Relaxed point defects in ZrCoGe (P-62m)

Each is one defect in a periodic cell, named by the atoms that it adds and removes. Nearby atoms may have rearranged, and its site needn't be the most stable one. Unless it was free, the lattice is the bulk crystal's, which may come from another functional.

One Co vacancy (Co17Ge18Zr18, net moment 0.8 μB), relaxed in r2SCAN:
53
Lattice="-3.2892 5.6971 -7.5165 3.2898 5.6975 7.5165 3.2892 -5.6971 -15.0329" pbc="T T T"
Co 0.806 -1.396 -20.673
Co 0.81 1.397 -20.651
Ge 0.011 -0.02 -18.772
Co 0.797 1.403 -16.925
Co 0.808 -1.4 -16.819
Zr 2.728 0.007 -15.051
Ge 3.279 -5.68 -15.025
Zr 1.922 -3.328 -15.007
Ge 0.005 -0.008 -15.017
Zr -1.363 2.361 -15.045
Zr 1.935 3.352 -15.03
Co 0.788 1.392 -13.158
Ge 3.281 1.891 -13.158
Ge -0.001 3.795 -13.152
Ge 3.303 -1.888 -13.15
Co 1.675 5.694 -13.134
Zr 1.932 -3.346 -11.285
Ge 0.008 -0.014 -11.293
Zr 2.736 0.009 -11.259
Zr -1.359 2.354 -11.266
Zr 1.929 3.342 -11.271
Co 0.809 -1.401 -9.492
Ge 3.295 -1.899 -9.395
Co 4.965 0.007 -9.392
Co 0.801 1.404 -9.393
Ge 3.296 1.899 -9.392
Ge -0.004 3.805 -9.397
Co -2.489 4.31 -9.39
Co 1.677 5.709 -9.409
Ge 0.012 -0.021 -7.544
Zr 2.724 -0.007 -7.514
Zr -1.356 2.349 -7.514
Zr 1.92 3.339 -7.535
Zr -0.581 5.698 -7.513
Co 0.797 1.391 -5.661
Co 0.807 -1.397 -5.643
Ge 3.273 1.893 -5.633
Ge 0.012 3.801 -5.641
Co 1.69 5.711 -5.641
Ge 0.004 7.596 -5.635
Ge -0.009 0.016 -3.761
Zr 2.705 -0.007 -3.761
Zr -1.367 2.369 -3.765
Zr -0.569 5.698 -3.755
Zr 1.914 3.333 -3.743
Co 0.801 1.401 -1.876
Ge 3.287 1.895 -1.879
Ge -0.002 3.793 -1.876
Co 1.674 5.705 -1.876
Ge -0.004 7.603 -1.881
Zr 1.934 3.335 0.002
Co 1.686 5.703 1.856
Zr 1.943 3.351 3.755
